Relaxed structures from a DFT study of Ti(CH3CH(CH3)OH)(CH3CH(CH3)O)3(NH2) adsorbed on N/Ti-terminated TiN(100)

They can include metastable forms and reference structures, such as a clean host or a free molecule. Learned potentials proposed many of the starting structures, and made any amorphous part.

A slab (C12H31N61O4Ti61), relaxed in rev-vdW-DF2 with the first 60 atoms held:
169
Lattice="12.3329 0 0 -5.8037 10.882 0 0 0 27.5" pbc="T T F"
N 0.01 0 6
Ti 7.627 0.363 6
N 2.912 0.726 6
Ti 10.529 1.088 6
N 5.814 1.451 6
Ti 1.098 1.814 6
N 8.716 2.176 6
Ti 4 2.539 6
N -0.715 2.902 6
Ti 6.902 3.265 6
N 2.186 3.627 6
Ti 9.804 3.99 6
N 5.088 4.353 6
Ti 0.373 4.715 6
N 7.99 5.078 6
Ti 3.275 5.441 6
N -1.441 5.804 6
Ti 6.177 6.167 6
N 1.461 6.529 6
Ti -3.255 6.892 6
N 4.363 7.255 6
Ti -0.353 7.617 6
N 7.265 7.98 6
Ti 2.549 8.343 6
N -2.166 8.706 6
Ti 5.451 9.068 6
N 0.736 9.431 6
Ti -3.98 9.794 6
N 3.637 10.156 6
Ti -1.078 10.519 6
Ti 0.01 0 8.115
N 7.627 0.363 8.115
Ti 2.912 0.726 8.115
N 10.529 1.088 8.115
Ti 5.814 1.451 8.115
N 1.098 1.814 8.115
Ti 8.716 2.176 8.115
N 4 2.539 8.115
Ti -0.715 2.902 8.115
N 6.902 3.265 8.115
Ti 2.186 3.627 8.115
N 9.804 3.99 8.115
Ti 5.088 4.353 8.115
N 0.373 4.715 8.115
Ti 7.99 5.078 8.115
N 3.275 5.441 8.115
Ti -1.441 5.804 8.115
N 6.177 6.167 8.115
Ti 1.461 6.529 8.115
N -3.255 6.892 8.115
Ti 4.363 7.255 8.115
N -0.353 7.617 8.115
Ti 7.265 7.98 8.115
N 2.549 8.343 8.115
Ti -2.166 8.706 8.115
N 5.451 9.068 8.115
Ti 0.736 9.431 8.115
N -3.98 9.794 8.115
Ti 3.637 10.156 8.115
N -1.078 10.519 8.115
Ti 7.624 0.363 10.214
N 2.911 0.72 10.239
Ti 10.523 1.089 10.214
N 5.815 1.45 10.239
Ti 1.107 1.812 10.217
N 8.718 2.184 10.242
Ti 4.005 2.539 10.22
N -0.719 2.904 10.244
Ti 6.915 3.292 10.23
N 2.185 3.629 10.245
Ti 9.798 4.029 10.227
N 5.094 4.356 10.236
Ti 0.356 4.725 10.224
Ti 3.283 5.433 10.221
Ti 6.207 6.17 10.226
N 1.458 6.531 10.244
N 4.366 7.252 10.235
Ti -0.39 7.605 10.229
Ti 2.546 8.349 10.216
Ti 5.47 9.057 10.232
N 0.729 9.425 10.239
Ti -3.97 9.764 10.226
N 3.64 10.156 10.24
Ti -1.095 10.494 10.229
N -5.789 10.88 10.243
N 7.995 5.088 10.268
N -1.447 5.807 10.254
N 7.267 7.979 10.269
N -2.173 8.697 10.268
Ti -3.261 6.896 10.418
Ti 0.005 0.02 12.226
Ti 2.906 0.742 12.232
Ti 5.82 1.448 12.214
Ti 8.726 2.163 12.229
Ti -0.71 2.887 12.228
Ti 2.186 3.628 12.234
Ti 5.073 4.35 12.236
Ti 1.477 6.53 12.226
Ti 4.345 7.252 12.219
Ti 0.752 9.428 12.228
Ti 3.636 10.159 12.229
N 6.144 6.164 12.34
N 7.629 0.362 12.394
N 10.529 1.088 12.394
N 1.098 1.816 12.395
N 4.002 2.537 12.392
N 6.895 3.239 12.362
N 9.813 3.961 12.361
N 0.395 4.703 12.371
Ti 7.96 5.034 12.415
N 3.273 5.44 12.395
Ti -1.395 5.776 12.398
N -0.323 7.62 12.36
Ti 7.206 8.006 12.408
N 2.55 8.344 12.393
Ti -2.142 8.753 12.413
N 5.425 9.085 12.37
N -3.994 9.827 12.353
N -1.063 10.539 12.358
N -3.268 6.901 12.457
Ti -3.315 6.93 14.427
O 8.012 5.184 14.493
O -2.211 8.624 14.499
H 3.984 0.578 14.611
H 5.631 3.558 14.553
N -1.521 5.827 14.551
H 4.573 7.883 14.627
O 7.279 7.976 14.558
H 0.174 10.083 14.702
H 6.247 9.731 14.798
H -1.574 4.87 14.912
H 5.416 5.323 14.861
H 7.831 2.5 14.956
H -0.701 6.281 14.96
H -3.412 10.849 15.16
C 5.82 4.383 15.262
C 3.465 0.012 15.402
C 6.427 8.782 15.351
C 7.318 4.524 15.544
C -1.748 9.484 15.528
C 5.074 8.11 15.58
H 0.209 8.514 15.563
C -0.219 9.527 15.571
C 7.961 3.166 15.826
H 9.039 3.269 16.023
H 5.204 7.173 16.143
H 4.401 8.774 16.146
H 5.274 4.139 16.188
H 3.589 0.573 16.342
H 7.42 5.159 16.444
H -2.092 9.056 16.491
H 0.13 10.049 16.477
H -4.269 9.501 16.615
H 7.489 2.679 16.696
O -3.248 6.864 16.723
C 7.025 9.159 16.711
H -2.264 5.148 17.132
H -0.614 7.011 17.202
H -3.741 7.566 17.187
H 6.446 9.981 17.159
H 6.956 8.311 17.417
C -2.506 6.068 17.683
C -1.218 6.771 18.085
H 8.027 5.222 18.565
H -1.435 7.708 18.624
H -0.623 6.126 18.749
C 8.944 5.74 18.878
H 8.663 6.661 19.417
H 9.483 5.093 19.585

A slab (C12H31N61O4Ti61), relaxed in rev-vdW-DF2 with the first 60 atoms held:
169
Lattice="12.3329 0 0 -5.8037 10.882 0 0 0 27.5" pbc="T T F"
N 0.01 0 6
Ti 7.627 0.363 6
N 2.912 0.726 6
Ti 10.529 1.088 6
N 5.814 1.451 6
Ti 1.098 1.814 6
N 8.716 2.176 6
Ti 4 2.539 6
N -0.715 2.902 6
Ti 6.902 3.265 6
N 2.186 3.627 6
Ti 9.804 3.99 6
N 5.088 4.353 6
Ti 0.373 4.715 6
N 7.99 5.078 6
Ti 3.275 5.441 6
N -1.441 5.804 6
Ti 6.177 6.167 6
N 1.461 6.529 6
Ti -3.255 6.892 6
N 4.363 7.255 6
Ti -0.353 7.617 6
N 7.265 7.98 6
Ti 2.549 8.343 6
N -2.166 8.706 6
Ti 5.451 9.068 6
N 0.736 9.431 6
Ti -3.98 9.794 6
N 3.637 10.156 6
Ti -1.078 10.519 6
Ti 0.01 0 8.115
N 7.627 0.363 8.115
Ti 2.912 0.726 8.115
N 10.529 1.088 8.115
Ti 5.814 1.451 8.115
N 1.098 1.814 8.115
Ti 8.716 2.176 8.115
N 4 2.539 8.115
Ti -0.715 2.902 8.115
N 6.902 3.265 8.115
Ti 2.186 3.627 8.115
N 9.804 3.99 8.115
Ti 5.088 4.353 8.115
N 0.373 4.715 8.115
Ti 7.99 5.078 8.115
N 3.275 5.441 8.115
Ti -1.441 5.804 8.115
N 6.177 6.167 8.115
Ti 1.461 6.529 8.115
N -3.255 6.892 8.115
Ti 4.363 7.255 8.115
N -0.353 7.617 8.115
Ti 7.265 7.98 8.115
N 2.549 8.343 8.115
Ti -2.166 8.706 8.115
N 5.451 9.068 8.115
Ti 0.736 9.431 8.115
N -3.98 9.794 8.115
Ti 3.637 10.156 8.115
N -1.078 10.519 8.115
N 0.006 0.003 10.237
N 2.917 0.721 10.242
Ti 10.501 1.08 10.225
Ti 1.094 1.812 10.22
Ti 4.018 2.526 10.23
N -0.72 2.899 10.241
Ti 6.911 3.238 10.225
N 2.189 3.624 10.243
Ti 9.785 3.967 10.232
N 5.091 4.351 10.243
Ti 0.372 4.718 10.212
N 7.989 5.072 10.236
Ti 3.269 5.441 10.213
N -1.44 5.803 10.244
Ti 6.186 6.163 10.22
N 1.463 6.535 10.242
Ti -3.255 6.885 10.216
N 4.359 7.258 10.245
Ti -0.337 7.64 10.223
N 7.262 7.981 10.24
Ti 2.536 8.377 10.228
N -2.163 8.707 10.242
Ti 5.435 9.083 10.232
Ti -3.981 9.791 10.22
Ti -1.043 10.523 10.226
N 5.818 1.449 10.266
N 8.712 2.171 10.266
N 0.742 9.441 10.257
N 3.633 10.161 10.268
Ti 7.631 0.37 10.413
Ti 0.023 0.005 12.235
Ti 2.897 0.716 12.225
Ti -0.694 2.909 12.226
Ti 2.187 3.625 12.232
Ti 5.083 4.369 12.224
Ti 7.985 5.096 12.238
Ti -1.436 5.805 12.225
Ti 1.467 6.508 12.227
Ti 4.361 7.24 12.23
Ti 7.263 7.976 12.227
Ti -2.186 8.696 12.225
N 10.559 1.103 12.34
N 6.889 3.294 12.334
N 7.63 0.375 12.45
Ti 5.769 1.477 12.408
N 1.101 1.815 12.395
Ti 8.751 2.239 12.411
N 3.98 2.549 12.377
N 9.828 4.018 12.368
N 0.378 4.715 12.39
N 3.273 5.438 12.391
N 6.173 6.167 12.396
N -3.255 6.894 12.389
N -0.365 7.596 12.374
N 2.556 8.314 12.361
N 5.467 9.051 12.367
Ti 0.708 9.383 12.389
N -3.982 9.789 12.395
Ti 3.691 10.131 12.41
N -1.105 10.504 12.356
Ti 7.637 0.44 14.402
O 5.86 1.372 14.505
O 8.638 2.159 14.503
O 3.544 10.264 14.479
H 8.821 5.02 14.563
N 0.8 9.441 14.614
H 6.395 9.945 14.568
H 11.583 0.738 14.85
H 4.074 2.32 14.762
H 7.167 4.323 14.786
H 1.312 8.577 14.822
H -0.176 9.311 14.895
H 4.909 7.992 15.041
H -2.081 10.728 14.962
H -1.51 3.619 15.095
C 8.16 4.45 15.242
C 5.848 10.604 15.266
C 4.77 1.711 15.37
C 8.778 3.091 15.574
C 4.452 10.047 15.554
C 4.014 0.464 15.828
C 4.5 8.559 15.894
C 10.249 3.232 15.954
H 3.494 8.172 16.116
H 5.704 3.489 16.197
H 8.045 5.056 16.155
H 6.441 10.652 16.194
H 10.675 2.264 16.253
H 1.17 10.15 16.325
H 3.096 0.754 16.364
H 8.226 2.674 16.438
H 4.056 10.6 16.426
C 5.23 2.562 16.549
H -1.176 10.734 16.506
O 7.386 0.052 16.788
H -1.964 3.94 16.79
H 5.148 8.373 16.766
H 5.946 2.009 17.171
H 4.362 2.839 17.168
H 2.805 9.743 17.985
H 9.335 1.245 18.128
C 2.048 10.543 18.098
H 0.414 9.141 18.415
C 8.502 0.873 18.741
H 7.769 1.685 18.86
C 0.88 10.004 18.916
H 0.114 10.782 19.05
H 8.894 0.611 19.734
H 1.223 9.673 19.907

A slab (C12H31N61O4Ti61), relaxed in rev-vdW-DF2 with the first 60 atoms held:
169
Lattice="12.3329 0 0 -5.8037 10.882 0 0 0 27.5" pbc="T T F"
N 0.01 0 6
Ti 7.627 0.363 6
N 2.912 0.726 6
Ti 10.529 1.088 6
N 5.814 1.451 6
Ti 1.098 1.814 6
N 8.716 2.176 6
Ti 4 2.539 6
N -0.715 2.902 6
Ti 6.902 3.265 6
N 2.186 3.627 6
Ti 9.804 3.99 6
N 5.088 4.353 6
Ti 0.373 4.715 6
N 7.99 5.078 6
Ti 3.275 5.441 6
N -1.441 5.804 6
Ti 6.177 6.167 6
N 1.461 6.529 6
Ti -3.255 6.892 6
N 4.363 7.255 6
Ti -0.353 7.617 6
N 7.265 7.98 6
Ti 2.549 8.343 6
N -2.166 8.706 6
Ti 5.451 9.068 6
N 0.736 9.431 6
Ti -3.98 9.794 6
N 3.637 10.156 6
Ti -1.078 10.519 6
Ti 0.01 0 8.115
N 7.627 0.363 8.115
Ti 2.912 0.726 8.115
N 10.529 1.088 8.115
Ti 5.814 1.451 8.115
N 1.098 1.814 8.115
Ti 8.716 2.176 8.115
N 4 2.539 8.115
Ti -0.715 2.902 8.115
N 6.902 3.265 8.115
Ti 2.186 3.627 8.115
N 9.804 3.99 8.115
Ti 5.088 4.353 8.115
N 0.373 4.715 8.115
Ti 7.99 5.078 8.115
N 3.275 5.441 8.115
Ti -1.441 5.804 8.115
N 6.177 6.167 8.115
Ti 1.461 6.529 8.115
N -3.255 6.892 8.115
Ti 4.363 7.255 8.115
N -0.353 7.617 8.115
Ti 7.265 7.98 8.115
N 2.549 8.343 8.115
Ti -2.166 8.706 8.115
N 5.451 9.068 8.115
Ti 0.736 9.431 8.115
N -3.98 9.794 8.115
Ti 3.637 10.156 8.115
N -1.078 10.519 8.115
N 0.003 0.003 10.24
Ti 7.641 0.39 10.222
N 2.908 0.727 10.243
Ti 10.515 1.122 10.225
N 5.819 1.456 10.242
Ti 1.079 1.823 10.229
Ti 4.004 2.536 10.214
Ti 6.941 3.269 10.229
N 2.183 3.629 10.242
N 5.093 4.35 10.242
Ti 0.344 4.712 10.227
Ti 3.267 5.448 10.221
Ti 6.197 6.158 10.232
N 1.455 6.525 10.233
Ti -3.247 6.862 10.227
N 4.365 7.253 10.239
Ti -0.364 7.589 10.232
N 7.269 7.977 10.236
Ti 2.542 8.338 10.216
N -2.167 8.7 10.242
Ti 5.449 9.067 10.22
N 0.735 9.432 10.244
Ti -3.979 9.79 10.219
N 3.637 10.161 10.243
Ti -1.077 10.519 10.211
N 8.722 2.187 10.255
N -0.72 2.905 10.267
N 7.997 5.076 10.27
N -1.445 5.797 10.271
Ti 9.807 3.995 10.421
Ti 2.912 0.725 12.231
Ti 5.795 1.447 12.228
Ti 2.204 3.63 12.223
Ti 5.076 4.345 12.227
Ti 1.478 6.534 12.237
Ti 4.359 7.254 12.223
Ti 7.264 7.995 12.231
Ti -2.171 8.727 12.226
Ti 0.733 9.437 12.223
Ti 3.637 10.137 12.225
Ti -5.795 10.865 12.222
N 0.404 4.718 12.337
N -3.255 6.925 12.348
N 7.613 0.34 12.369
N 10.529 1.057 12.355
N 1.115 1.802 12.373
Ti 8.69 2.13 12.403
N 3.998 2.536 12.392
Ti -0.678 2.878 12.408
N 6.873 3.257 12.363
Ti 7.948 5.109 12.412
N 3.278 5.439 12.397
Ti -1.404 5.862 12.421
N 6.156 6.175 12.36
N -0.341 7.651 12.368
N 2.55 8.344 12.389
N 5.448 9.065 12.396
N -3.981 9.798 12.396
N -1.081 10.523 12.391
N 9.812 3.998 12.463
Ti 9.853 4.015 14.433
O -0.799 2.903 14.508
O 8.1 5.053 14.5
O -1.403 5.729 14.531
H 1.041 7.281 14.499
H 6.545 7.505 14.536
N 8.72 2.245 14.573
H 0.913 1.817 14.709
H 5.351 5.372 14.732
H 1.224 5.49 14.714
H 11.295 0.274 14.893
H 7.754 2.341 14.898
H 9.117 1.405 15.001
H -4.042 7.612 14.977
H -1.166 8.354 15.09
C 0.874 6.424 15.179
C 0.048 2.108 15.337
C 7.306 7.238 15.291
C 7.35 5.719 15.502
C 5.946 5.127 15.627
C -0.606 6.312 15.556
H 5.986 4.033 15.735
C 11.686 0.817 15.769
C -1.177 7.671 15.957
H 1.487 6.611 16.075
H 1.156 3.777 16.166
H 7.016 7.75 16.223
H 0.062 0.157 16.295
H -2.216 7.58 16.308
H 10.839 1.018 16.445
H -0.652 5.637 16.434
C 0.593 2.902 16.519
H 5.422 5.547 16.501
H 7.857 5.551 16.475
O 9.821 4.187 16.761
H -0.577 8.129 16.76
H -2.728 5.113 16.98
H 1.276 2.273 17.111
H 7.56 2.76 17.085
H -0.216 3.255 17.172
H 9.957 2.392 17.674
C 9.476 3.354 17.903
C 7.974 3.148 18.023
H 7.461 4.091 18.272
H 7.759 2.425 18.824
H -1.161 4.076 19.059
C 10.086 3.951 19.162
H 9.638 4.937 19.374
H 9.889 3.305 20.029
